Relaxed structures from a DFT study of Cu on Hf's site in HfZrO4 (Pc)

They can include metastable forms and reference structures, such as a clean host or a free molecule. Learned potentials proposed many of the starting structures, and made any amorphous part.

A periodic cell (CuHf23O96Zr24, charge -3), relaxed in DD-r2SCAN (20.5% exact exchange):
144
Lattice="-5.2573 -10.0683 5.0593 -5.2122 5.0342 -10.1186 5.2723 -5.0342 -10.1186" pbc="T T T"
Zr -0.13 -1.221 -17.662
O -1.492 -5.002 -16.552
O -1.363 0.272 -16.436
O -0.76 -2.104 -15.98
Hf -2.396 -6.178 -15.169
Hf -2.382 -1.176 -15.194
Cu 0.224 -3.43 -14.879
O -3.837 -5.24 -13.925
O -1.265 -4.857 -13.905
O -3.811 -0.182 -13.93
O -1.185 0.201 -13.929
O -4.526 -7.903 -13.35
O -1.884 -7.218 -13.363
O -4.519 -2.883 -13.364
O -1.927 -2.119 -13.322
O 0.697 -2.935 -12.92
Zr -0.116 -6.132 -12.716
Zr -2.717 -3.877 -12.687
Zr -2.745 1.168 -12.668
Zr -2.737 -8.884 -12.64
Zr -5.353 -6.2 -12.635
Zr 2.473 -3.891 -12.64
Zr -0.143 -1.19 -12.608
O -4.001 -10.224 -11.376
O -1.372 -9.881 -11.375
O -3.964 -5.21 -11.376
O -1.344 -4.821 -11.372
O 3.887 -4.846 -11.378
O -3.983 -0.189 -11.403
O -1.372 0.2 -11.372
O 1.261 -5.257 -11.339
O -3.303 2.185 -10.865
O -3.305 -7.877 -10.809
O -5.901 -7.179 -10.791
O -0.685 -7.205 -10.82
O -3.288 -2.855 -10.798
O -5.914 -2.175 -10.844
O 2.015 -2.922 -10.655
O -0.674 -2.123 -10.716
Hf -2.436 -11.257 -10.127
Hf -5.051 -8.899 -10.121
Hf 0.197 -8.885 -10.121
Hf -2.399 -6.193 -10.123
Hf 2.822 -6.203 -10.12
Hf -5.021 -3.84 -10.099
Hf 0.216 -3.849 -10.131
Hf -2.433 -1.158 -10.096
Hf -5.038 1.169 -10.14
O -3.797 -5.222 -8.852
O -6.41 -4.854 -8.854
O -1.18 -4.837 -8.862
O 4.055 -4.849 -8.857
O -3.835 -0.16 -8.9
O -6.424 0.203 -8.894
O -1.189 0.184 -8.851
O -3.826 -10.283 -8.85
O -1.19 -9.867 -8.848
O 1.427 -5.231 -8.848
O -7.141 -2.194 -8.353
O -4.518 2.194 -8.377
O -1.935 -12.239 -8.306
O -4.539 -7.924 -8.288
O 0.686 -7.91 -8.305
O -7.151 -7.193 -8.304
O -1.926 -7.189 -8.296
O 3.31 -7.203 -8.336
O -4.536 -2.872 -8.276
O 0.686 -2.885 -8.259
O -1.934 -2.143 -8.268
Zr -0.153 -11.248 -7.587
Zr -2.767 -8.902 -7.587
Zr 2.49 -8.9 -7.571
Zr -5.379 -6.215 -7.585
Zr -0.136 -6.207 -7.597
Zr 2.477 -3.852 -7.602
Zr -7.988 -3.839 -7.573
Zr -2.769 -3.839 -7.567
Zr -0.149 -1.168 -7.575
Zr -5.37 -1.117 -7.522
Zr -2.819 1.174 -7.523
O -3.838 -0.365 -6.41
O -4.001 -10.268 -6.295
O 1.17 -10.241 -6.315
O -1.409 -9.884 -6.311
O -9.25 -5.227 -6.314
O -4.006 -5.24 -6.313
O 1.242 -5.221 -6.323
O -6.629 -4.864 -6.31
O -1.377 -4.852 -6.327
O -1.32 0.235 -6.305
O -3.269 2.247 -5.859
O -3.322 -7.897 -5.758
O 1.896 -7.896 -5.753
O -5.932 -7.221 -5.766
O -0.711 -7.211 -5.772
O -8.566 -2.853 -5.771
O 1.927 -2.848 -5.753
O -0.699 -2.168 -5.766
O -0.692 -12.24 -5.748
O -3.281 -2.927 -5.692
O -5.934 -2.21 -5.749
Hf 0.193 -13.941 -5.051
Hf 0.167 -8.898 -5.062
Hf -2.439 -6.2 -5.066
Hf 0.184 -3.855 -5.07
Hf -2.465 -1.133 -5.065
Hf -2.433 -11.248 -5.034
Hf -5.066 -8.908 -5.044
Hf -7.678 -6.221 -5.041
Hf -5.05 -3.865 -5.036
O -3.824 -10.26 -3.786
O -1.213 -9.874 -3.791
O -9.034 -5.193 -3.806
O -3.818 -5.246 -3.789
O -6.429 -4.859 -3.791
O -1.202 -4.851 -3.819
O -1.182 0.178 -3.805
O -3.766 -0.27 -3.72
O -7.138 -7.211 -3.261
O -1.922 -7.2 -3.258
O 0.704 -2.869 -3.262
O -1.925 -12.198 -3.189
O -4.538 -7.918 -3.237
O -4.559 -2.888 -3.22
O -1.9 -2.184 -3.225
Zr -2.767 -8.891 -2.521
Zr -5.397 -6.222 -2.516
Zr -0.146 -6.211 -2.548
Zr -2.784 -3.843 -2.532
Zr -0.154 -1.178 -2.531
O -3.993 -10.262 -1.253
O -4.018 -5.22 -1.253
O -1.392 -4.851 -1.284
O -1.379 -9.863 -1.249
O -3.324 -7.886 -0.715
O -5.912 -7.181 -0.67
O -3.325 -2.873 -0.691
O -0.718 -2.176 -0.722
Hf -2.438 -11.231 0.003
Hf -5.062 -8.897 0.003
Hf -2.436 -6.195 0.005
O -3.815 -10.243 1.263
O -3.835 -5.232 1.266
O -4.569 -7.91 1.83

A periodic cell (CuHf23O96Zr24, charge -1, net moment 2 μB), relaxed in r2SCAN:
144
Lattice="-5.2808 -10.1022 5.078 -5.2348 5.0511 -10.1561 5.2962 -5.0511 -10.1561" pbc="T T T"
Zr -0.09 -1.24 -17.708
O -1.49 -5.005 -16.61
O -1.356 0.155 -16.466
O -0.64 -2.234 -15.874
Hf -2.409 -6.204 -15.249
Hf -2.382 -1.224 -15.216
Cu 0.353 -3.732 -14.996
O -3.796 -5.236 -13.969
O -1.142 -4.798 -14.041
O -3.801 -0.193 -13.982
O -1.168 0.208 -13.953
O -4.527 -7.926 -13.407
O -1.897 -7.179 -13.402
O -4.533 -2.881 -13.419
O -1.918 -2.127 -13.362
O 0.728 -2.882 -13.287
Zr -0.117 -6.176 -12.75
Zr -2.741 -8.901 -12.686
Zr -5.375 -6.227 -12.686
Zr -2.735 -3.865 -12.718
Zr 2.538 -3.877 -12.686
Zr -0.131 -1.149 -12.668
Zr -2.758 1.178 -12.703
O -3.998 -10.279 -11.401
O -1.38 -9.91 -11.405
O 1.274 -5.252 -11.422
O -3.998 -5.231 -11.414
O 3.897 -4.863 -11.394
O -1.359 -4.847 -11.442
O -4.007 -0.193 -11.427
O -1.382 0.201 -11.401
O -3.322 -7.903 -10.855
O -5.953 -7.25 -10.866
O -0.685 -7.229 -10.875
O -3.309 -2.864 -10.853
O 1.952 -2.863 -10.854
O -5.953 -2.195 -10.892
O -3.32 2.195 -10.88
O -0.678 -2.171 -10.826
Hf 0.196 -8.912 -10.157
Hf -2.415 -6.214 -10.169
Hf 0.218 -3.874 -10.165
Hf -5.057 1.165 -10.171
Hf -2.438 -11.277 -10.144
Hf -5.06 -8.929 -10.148
Hf 2.85 -6.235 -10.14
Hf -5.053 -3.861 -10.143
Hf -2.43 -1.173 -10.145
O -3.822 -10.293 -8.874
O -1.189 -9.907 -8.884
O -3.81 -5.243 -8.889
O 1.459 -5.237 -8.896
O -6.437 -4.874 -8.887
O -1.177 -4.855 -8.908
O 4.103 -4.881 -8.861
O -3.819 -0.177 -8.907
O -6.443 0.193 -8.927
O -1.182 0.187 -8.875
O -7.179 -2.199 -8.384
O -4.546 2.168 -8.362
O -1.93 -12.262 -8.324
O -4.56 -7.938 -8.328
O 0.695 -7.932 -8.341
O -7.189 -7.219 -8.333
O -1.93 -7.21 -8.342
O 3.347 -7.222 -8.314
O -4.555 -2.879 -8.326
O 0.722 -2.89 -8.331
O -1.922 -2.16 -8.321
Zr -0.14 -11.286 -7.611
Zr -2.769 -8.91 -7.606
Zr 2.497 -8.94 -7.612
Zr -5.403 -6.233 -7.607
Zr -0.132 -6.229 -7.624
Zr -8.026 -3.857 -7.606
Zr -2.778 -3.86 -7.614
Zr 2.513 -3.886 -7.605
Zr -0.13 -1.186 -7.61
Zr -5.403 -1.139 -7.572
Zr -2.812 1.159 -7.567
O -3.958 -0.261 -6.367
O -4.032 -10.282 -6.317
O 1.178 -10.278 -6.328
O -1.417 -9.915 -6.326
O -9.296 -5.245 -6.322
O -4.026 -5.244 -6.335
O 1.244 -5.245 -6.346
O -6.665 -4.876 -6.327
O -1.388 -4.863 -6.35
O -1.362 0.204 -6.325
O -0.709 -12.301 -5.776
O -3.342 -7.905 -5.78
O 1.924 -7.925 -5.777
O -5.968 -7.239 -5.766
O -0.711 -7.239 -5.798
O -8.608 -2.854 -5.793
O -3.315 -2.891 -5.76
O 1.938 -2.867 -5.782
O -5.97 -2.22 -5.781
O -0.702 -2.186 -5.785
O -3.358 2.177 -5.737
Hf 0.193 -13.988 -5.058
Hf -2.442 -11.279 -5.066
Hf -5.084 -8.923 -5.057
Hf 0.174 -8.922 -5.076
Hf -7.718 -6.234 -5.058
Hf -2.447 -6.214 -5.084
Hf -5.074 -3.877 -5.071
Hf 0.192 -3.881 -5.093
Hf -2.464 -1.152 -5.099
O -3.823 -10.289 -3.799
O -1.193 -9.916 -3.803
O -9.08 -5.231 -3.793
O -3.829 -5.243 -3.804
O -6.459 -4.853 -3.799
O -1.201 -4.852 -3.827
O -3.835 -0.138 -3.828
O -1.193 0.192 -3.805
O -1.932 -7.221 -3.276
O -4.568 -2.863 -3.26
O 0.687 -2.887 -3.265
O -1.929 -12.276 -3.25
O -4.568 -7.936 -3.246
O -7.21 -7.221 -3.229
O -1.958 -2.139 -3.242
Zr -0.15 -6.228 -2.553
Zr -2.778 -8.915 -2.528
Zr -5.426 -6.235 -2.526
Zr -2.79 -3.854 -2.537
Zr -0.149 -1.185 -2.533
O -1.401 -9.914 -1.251
O -4.048 -5.231 -1.256
O -1.405 -4.866 -1.281
O -4.026 -10.297 -1.249
O -3.361 -7.905 -0.718
O -5.998 -7.239 -0.691
O -3.34 -2.872 -0.688
O -0.72 -2.197 -0.714
Hf -2.454 -11.275 0.005
Hf -5.087 -8.93 0.003
Hf -2.452 -6.221 -0.002
O -3.839 -10.289 1.273
O -3.85 -5.254 1.268
O -4.592 -7.939 1.824

A periodic cell (CuHf23O96Zr24, charge -2, net moment 1 μB), relaxed in r2SCAN:
144
Lattice="-5.2808 -10.1022 5.078 -5.2348 5.0511 -10.1561 5.2962 -5.0511 -10.1561" pbc="T T T"
Zr -0.108 -1.24 -17.708
O -1.486 -5.011 -16.623
O -1.361 0.192 -16.483
O -0.677 -2.196 -15.914
Hf -2.409 -6.2 -15.25
Hf -2.381 -1.207 -15.23
Cu 0.284 -3.696 -15.055
O -3.815 -5.247 -13.976
O -1.188 -4.791 -14.044
O -3.815 -0.193 -13.987
O -1.184 0.214 -13.97
O -4.535 -7.929 -13.404
O -1.898 -7.184 -13.408
O -4.537 -2.887 -13.419
O -1.926 -2.121 -13.364
O 0.736 -2.883 -13.036
Zr -0.115 -6.144 -12.782
Zr -2.742 -8.901 -12.689
Zr -5.372 -6.225 -12.683
Zr -2.731 -3.872 -12.737
Zr 2.502 -3.873 -12.685
Zr -0.132 -1.171 -12.65
Zr -2.758 1.172 -12.713
O -4.006 -10.275 -11.408
O -1.388 -9.917 -11.41
O 1.278 -5.275 -11.419
O -3.987 -5.228 -11.418
O 3.905 -4.858 -11.404
O -1.349 -4.838 -11.448
O -4.008 -0.191 -11.443
O -1.383 0.208 -11.399
O -3.32 -7.903 -10.853
O -0.685 -7.228 -10.878
O -3.303 -2.862 -10.85
O -5.947 -2.191 -10.889
O -3.32 2.196 -10.887
O -5.937 -7.231 -10.843
O -0.671 -2.141 -10.76
O 2.02 -2.922 -10.715
Hf -2.451 -11.301 -10.157
Hf -5.066 -8.934 -10.151
Hf 0.19 -8.911 -10.162
Hf -2.406 -6.213 -10.175
Hf 2.846 -6.228 -10.154
Hf 0.228 -3.866 -10.177
Hf -5.058 1.168 -10.182
Hf -5.045 -3.858 -10.145
Hf -2.434 -1.167 -10.14
O -3.83 -10.309 -8.88
O -1.194 -9.906 -8.888
O 1.446 -5.251 -8.896
O -3.808 -5.246 -8.89
O -6.434 -4.873 -8.888
O -1.178 -4.852 -8.914
O 4.092 -4.875 -8.872
O -3.832 -0.161 -8.934
O -6.449 0.199 -8.937
O -1.189 0.192 -8.873
O -7.179 -2.202 -8.391
O -4.551 2.173 -8.372
O -1.931 -12.265 -8.33
O -4.562 -7.95 -8.32
O 0.687 -7.941 -8.337
O -7.191 -7.213 -8.327
O -1.932 -7.212 -8.341
O 3.335 -7.219 -8.327
O -4.556 -2.885 -8.322
O 0.7 -2.905 -8.296
O -1.938 -2.151 -8.303
Zr -0.145 -11.285 -7.618
Zr -2.77 -8.924 -7.614
Zr 2.497 -8.938 -7.616
Zr -5.402 -6.237 -7.611
Zr -0.134 -6.227 -7.632
Zr -8.023 -3.858 -7.607
Zr -2.776 -3.858 -7.608
Zr 2.501 -3.881 -7.623
Zr -0.139 -1.183 -7.608
Zr -5.398 -1.136 -7.577
Zr -2.823 1.155 -7.562
O 1.248 -5.246 -6.35
O -1.383 -4.868 -6.356
O -3.876 -0.365 -6.437
O -4.015 -10.296 -6.309
O 1.183 -10.278 -6.335
O -1.41 -9.914 -6.331
O -4.025 -5.254 -6.337
O -9.293 -5.246 -6.327
O -6.661 -4.878 -6.329
O -1.342 0.222 -6.323
O -0.692 -12.287 -5.768
O -3.338 -7.913 -5.779
O 1.921 -7.926 -5.775
O -5.962 -7.24 -5.765
O -0.711 -7.237 -5.795
O -8.602 -2.859 -5.792
O 1.944 -2.869 -5.772
O -5.961 -2.216 -5.777
O -0.7 -2.181 -5.78
O -3.374 2.177 -5.766
O -3.295 -2.928 -5.726
Hf 0.193 -13.991 -5.066
Hf -2.434 -11.284 -5.053
Hf -5.083 -8.932 -5.06
Hf 0.174 -8.924 -5.084
Hf -7.716 -6.236 -5.059
Hf -2.449 -6.216 -5.088
Hf -5.069 -3.876 -5.068
Hf 0.193 -3.878 -5.097
Hf -2.467 -1.145 -5.096
O -3.829 -10.295 -3.795
O -1.199 -9.911 -3.804
O -3.834 -5.252 -3.804
O -9.077 -5.225 -3.802
O -6.458 -4.855 -3.801
O -1.206 -4.852 -3.834
O -3.845 -0.14 -3.841
O -1.195 0.186 -3.812
O -1.936 -7.22 -3.274
O -4.575 -2.865 -3.252
O 0.688 -2.886 -3.268
O -1.93 -12.252 -3.209
O -4.568 -7.941 -3.247
O -7.207 -7.222 -3.235
O -1.954 -2.146 -3.227
Zr -0.151 -6.228 -2.562
Zr -2.779 -8.918 -2.529
Zr -5.43 -6.239 -2.528
Zr -2.798 -3.851 -2.542
Zr -0.155 -1.18 -2.538
O -1.394 -9.905 -1.25
O -4.052 -5.233 -1.258
O -1.406 -4.866 -1.29
O -4.018 -10.301 -1.25
O -3.357 -7.905 -0.721
O -5.988 -7.235 -0.686
O -3.337 -2.882 -0.68
O -0.72 -2.19 -0.715
Hf -2.449 -11.276 0.003
Hf -5.088 -8.934 0.003
Hf -2.452 -6.218 -0.006
O -3.836 -10.287 1.27
O -3.852 -5.257 1.265
O -4.593 -7.941 1.83

A periodic cell (CuHf23O96Zr24, charge -3), relaxed in r2SCAN:
144
Lattice="-5.2808 -10.1022 5.078 -5.2348 5.0511 -10.1561 5.2962 -5.0511 -10.1561" pbc="T T T"
Zr -0.127 -1.222 -17.752
O -1.503 -5.026 -16.613
O -1.37 0.257 -16.494
O -0.778 -2.156 -16.074
Hf -2.39 -1.185 -15.254
Hf -2.405 -6.195 -15.225
Cu 0.344 -3.099 -14.835
O -3.858 -5.267 -13.977
O -1.281 -4.87 -13.954
O -3.824 -0.19 -13.987
O -1.187 0.201 -13.984
O -4.55 -7.937 -13.4
O -1.893 -7.247 -13.413
O -4.547 -2.9 -13.413
O -1.95 -2.122 -13.363
O 0.678 -2.976 -12.945
Zr -0.117 -6.142 -12.775
Zr -2.747 -8.916 -12.689
Zr -5.377 -6.223 -12.685
Zr -2.73 -3.897 -12.739
Zr 2.495 -3.915 -12.687
Zr -0.149 -1.184 -12.651
Zr -2.759 1.169 -12.722
O -4.027 -10.271 -11.411
O -1.383 -9.914 -11.412
O 1.267 -5.282 -11.379
O -3.985 -5.233 -11.415
O 3.904 -4.864 -11.418
O -1.351 -4.837 -11.411
O -4.003 -0.194 -11.447
O -1.38 0.2 -11.415
O -0.688 -7.233 -10.858
O -5.94 -2.187 -10.883
O -3.317 2.192 -10.907
O -3.32 -7.905 -10.847
O -5.93 -7.213 -10.833
O -3.304 -2.867 -10.83
O -0.677 -2.134 -10.751
O 2.019 -2.929 -10.7
Hf -2.443 -11.29 -10.162
Hf -5.07 -8.93 -10.16
Hf 0.2 -8.914 -10.16
Hf -2.406 -6.216 -10.165
Hf 2.834 -6.227 -10.165
Hf 0.218 -3.866 -10.173
Hf -5.06 1.168 -10.186
Hf -5.042 -3.853 -10.138
Hf -2.443 -1.167 -10.139
O -3.831 -10.309 -8.875
O -1.187 -9.903 -8.881
O 1.439 -5.252 -8.882
O -3.809 -5.244 -8.884
O -6.434 -4.871 -8.887
O -1.182 -4.852 -8.895
O 4.077 -4.862 -8.894
O -3.848 -0.167 -8.939
O -6.446 0.206 -8.926
O -1.192 0.186 -8.886
O 3.321 -7.223 -8.376
O -7.177 -2.202 -8.387
O -4.539 2.196 -8.414
O -1.956 -12.281 -8.336
O -4.563 -7.951 -8.319
O 0.687 -7.939 -8.335
O -7.187 -7.218 -8.335
O -1.937 -7.213 -8.33
O -4.562 -2.885 -8.304
O 0.688 -2.9 -8.29
O -1.946 -2.148 -8.299
Zr -0.151 -11.287 -7.617
Zr -2.776 -8.928 -7.614
Zr 2.507 -8.928 -7.598
Zr -5.401 -6.236 -7.615
Zr -0.136 -6.229 -7.629
Zr -8.022 -3.853 -7.603
Zr -2.782 -3.852 -7.598
Zr 2.49 -3.869 -7.631
Zr -0.148 -1.176 -7.606
Zr -2.826 1.166 -7.567
Zr -5.393 -1.119 -7.548
O -3.852 -0.37 -6.436
O -4.022 -10.304 -6.313
O 1.17 -10.275 -6.336
O -1.42 -9.919 -6.331
O -4.027 -5.259 -6.332
O -9.294 -5.247 -6.333
O 1.247 -5.245 -6.344
O -6.662 -4.881 -6.33
O -1.385 -4.869 -6.349
O -1.326 0.236 -6.328
O -3.277 2.254 -5.893
O -0.698 -12.287 -5.769
O -3.339 -7.921 -5.775
O 1.9 -7.921 -5.767
O -5.959 -7.25 -5.786
O -0.718 -7.24 -5.794
O -8.605 -2.859 -5.791
O 1.937 -2.86 -5.772
O -5.959 -2.219 -5.765
O -0.702 -2.18 -5.785
O -3.294 -2.935 -5.71
Hf 0.198 -13.986 -5.075
Hf -2.445 -11.288 -5.055
Hf -5.087 -8.938 -5.063
Hf 0.163 -8.93 -5.082
Hf -7.709 -6.245 -5.063
Hf -2.45 -6.22 -5.087
Hf -5.072 -3.877 -5.055
Hf 0.185 -3.871 -5.094
Hf -2.476 -1.135 -5.089
O -3.838 -10.3 -3.798
O -1.219 -9.907 -3.805
O -3.833 -5.268 -3.801
O -9.072 -5.218 -3.818
O -6.454 -4.875 -3.804
O -1.204 -4.867 -3.834
O -1.181 0.178 -3.82
O -3.776 -0.272 -3.737
O -7.172 -7.236 -3.276
O -1.936 -7.224 -3.271
O 0.703 -2.886 -3.278
O -1.938 -12.241 -3.204
O -4.564 -7.95 -3.247
O -4.582 -2.897 -3.233
O -1.91 -2.19 -3.235
Zr -0.147 -6.235 -2.562
Zr -2.779 -8.923 -2.532
Zr -5.422 -6.245 -2.527
Zr -2.799 -3.856 -2.545
Zr -0.151 -1.187 -2.544
O -4.012 -10.3 -1.253
O -1.389 -9.899 -1.251
O -4.041 -5.24 -1.252
O -1.401 -4.869 -1.287
O -3.34 -7.91 -0.716
O -5.942 -7.209 -0.669
O -3.34 -2.884 -0.691
O -0.72 -2.188 -0.723
Hf -2.448 -11.272 0.001
Hf -5.083 -8.929 -0.001
Hf -2.446 -6.216 0.003
O -3.828 -10.282 1.268
O -3.843 -5.251 1.274
O -4.596 -7.941 1.836
